Relaxed structures from a DFT study of the reaction Cl* → Cl(g) (desorption of a radical) at a surface Al atom on otherwise H-covered AlN(0001)

They can include metastable forms and reference structures, such as a clean host or a free molecule. Learned potentials proposed many of the starting structures, and made any amorphous part.

A slab (Al48B3F9H17N48, net moment 1 μB), relaxed in r2SCAN+rVV10 with the first 45 atoms held:
125
Lattice="10.7519 0 0 -5.3759 9.3114 0 0 0 25" pbc="T T F"
F 3.006 1.156 6
F 8.248 2.026 6
F -0.502 3.026 6
F -2.37 4.259 6
F 2.872 5.129 6
F 4.874 6.13 6
F 3.006 7.363 6
F -2.504 8.233 6
F -0.502 9.234 6
B 3.584 0 6.457
B -1.792 3.104 6.457
B 3.584 6.208 6.457
H 8.96 0 6.987
H 0.896 1.552 6.987
H 6.272 1.552 6.987
H 3.584 3.104 6.987
H 0.896 4.656 6.987
H 6.272 4.656 6.987
H -1.792 6.208 6.987
H -4.48 7.76 6.987
H 0.896 7.76 6.987
N 3.584 0 7.997
N 8.96 0 7.997
N 0.896 1.552 7.997
N 6.272 1.552 7.997
N -1.792 3.104 7.997
N 3.584 3.104 7.997
N 0.896 4.656 7.997
N 6.272 4.656 7.997
N -1.792 6.208 7.997
N 3.584 6.208 7.997
N -4.48 7.76 7.997
N 0.896 7.76 7.997
Al 1.792 0 8.585
Al 7.168 0 8.585
Al -0.896 1.552 8.585
Al 4.48 1.552 8.585
Al 1.792 3.104 8.585
Al 7.168 3.104 8.585
Al -0.896 4.656 8.585
Al 4.48 4.656 8.585
Al -3.584 6.208 8.585
Al 1.792 6.208 8.585
Al -0.896 7.76 8.585
Al 4.48 7.76 8.585
N 7.168 0 10.46
N -0.894 1.548 10.473
N 4.482 1.556 10.472
N 1.792 3.104 10.459
N 7.164 3.104 10.472
N -0.894 4.66 10.473
N 4.483 4.652 10.472
N -3.584 6.208 10.46
N 1.787 6.208 10.472
N -0.894 7.756 10.473
N 4.482 7.764 10.473
N -3.589 9.31 10.472
Al 3.583 -0.001 11.087
Al 8.96 0 11.092
Al 0.896 1.551 11.088
Al 6.273 1.552 11.089
Al -1.791 3.104 11.089
Al 3.584 3.104 11.087
Al 0.896 4.656 11.089
Al 6.273 4.656 11.089
Al -1.792 6.208 11.092
Al 3.583 6.208 11.087
Al -4.481 7.759 11.091
Al 0.896 7.76 11.091
N 3.582 0 12.994
N 0.898 1.552 12.96
N 6.275 1.55 12.961
N -1.79 3.104 12.999
N 3.581 3.104 12.959
N 0.898 4.655 12.96
N 6.275 4.657 12.961
N -1.794 6.209 12.965
N 3.582 6.207 12.995
N 0.896 7.763 12.965
N 6.272 7.756 12.965
N 3.582 9.31 12.965
Al 7.168 0.001 13.616
Al -0.881 1.529 13.58
Al 4.492 1.573 13.573
Al 1.791 3.104 13.606
Al 7.144 3.104 13.579
Al 4.493 4.634 13.573
Al -0.881 4.679 13.58
Al 1.766 6.209 13.579
Al 7.167 6.207 13.616
Al -0.885 7.741 13.583
Al 4.491 7.778 13.583
Al -3.609 9.31 13.579
N 7.167 0.002 15.469
N -0.888 1.541 15.472
N 4.488 1.563 15.465
N 1.786 3.104 15.458
N 7.162 3.104 15.471
N 4.489 4.645 15.464
N -0.888 4.666 15.472
N 1.779 6.209 15.469
N 7.167 6.205 15.469
N -0.895 7.756 15.476
N 4.481 7.763 15.476
N -3.597 9.31 15.469
Al 3.58 0.007 15.77
Al -1.787 3.104 15.754
Al 3.58 6.201 15.768
Al 8.939 0 16.177
Al 6.282 1.538 16.174
Al 0.91 1.569 16.177
Al 3.556 3.105 16.182
Al 0.91 4.638 16.178
Al 6.282 4.67 16.174
Al -1.813 6.208 16.177
Al 6.281 7.74 16.175
Al 0.905 7.779 16.175
H 8.956 0.009 17.756
H 0.911 1.568 17.757
H 6.256 1.559 17.754
H 0.907 4.638 17.758
H 6.257 4.648 17.755
H -1.796 6.201 17.755
H -4.476 7.759 17.754
H 0.899 7.76 17.754
